Crystal record: Fr2Na3LiP2 (Pm)

This crystal was modelled from FrNa2P (Pmmn; itself a constructed crystal) by replacing 25% of the Na by Li in an ordered pattern.

Method
Structure relaxed by PBEsol in the program VASP. Relaxed separately: the hybrid HSE06 (VASP) and the machine-learned potential PET-MAD-S 1.6.

Computing times, on virtual CPUs of a shared Intel Xeon server
Method | k-points | One run
PBEsol (VASP) | 5×4×4 | 2.7 min on 1 CPU
r2SCAN (VASP) | 5×4×4 | 3.8 min on 2 CPUs
r2SCANh (VASP) | 3×2×2 | 3.6 min on 2 CPUs
HSE06 (VASP) | 4×3×3 | 6.4 min on 16 CPUs
PET-MAD-S 1.6 | n/a | under 1 s on 1 CPU
One run is the wall time to compute the 8-atom cell from scratch, at fixed geometry with those k-points, plus any analysis of its bands, orbitals and charges, which differs between methods. Semilocal runs correct the energies, forces and stresses of HSE06 (VASP) for a coarse k-mesh, and a single run's time leaves them out.

The formation energy's elemental references include orthorhombic P. The HSE06 k-mesh is coarse, which can put its gap about 0.1 eV off.

Structure
data_Fr2Na3LiP2
_symmetry_space_group_name_H-M 'Pm'
_symmetry_Int_Tables_number 6
_cell_length_a 6.863
_cell_length_b 4.843
_cell_length_c 7.241
_cell_angle_alpha 90
_cell_angle_beta 90.57
_cell_angle_gamma 90
loop_
_atom_site_label
_atom_site_fract_x
_atom_site_fract_y
_atom_site_fract_z
Li1 0.7928 0 0.5854
Na1 0.7133 0.5 0.3993
Na2 0.2091 0 0.6106
Na3 0.2843 0.5 0.3956
P1 0.5108 0 0.3333
P2 0.9861 0.5 0.6852
Fr1 0.9963 0 0.0709
Fr2 0.5073 0.5 0.9197

Stability
At 0 K, PBEsol finds no imaginary vibration at the zone centre. Its PBEsol energy of mixing from FrNa2P and FrLi2P in the Pmmn structure is +28 meV/atom.

Properties
Property | PBEsol | HSE06 | PET-MAD-S 1.6
Band gap (eV) | 0.14 | 0.73 | n/a
Formation energy (eV/atom) | −0.294 | −0.322 | −0.413
Volume per atom (Å³) | 30.08 | 31.14 | 30.60
Bulk modulus (GPa) | 17 | n/a | 18
Shear modulus (GPa) | 7 | n/a | 7

The hybrid r2SCANh in the program VASP disagrees on the band gap, giving 1.03 eV.